Relaxed crystal structures

WTeS (P-3m1), relaxed in r2SCAN+D4:
{"group": "P-3m1", "cell": {"a": 3.349, "c": 13.474}, "sites": [["W", "2d", "1/3", "2/3", 0.2248], ["Te", "2d", "1/3", "2/3", 0.6346], ["S", "2d", "1/3", "2/3", 0.8845]]}

MoTeS (P-3m1), relaxed in r2SCAN+D4:
{"group": "P-3m1", "cell": {"a": 3.356, "c": 13.427}, "sites": [["Mo", "2d", "1/3", "2/3", 0.2241], ["Te", "2d", "1/3", "2/3", 0.6353], ["S", "2d", "1/3", "2/3", 0.885]]}
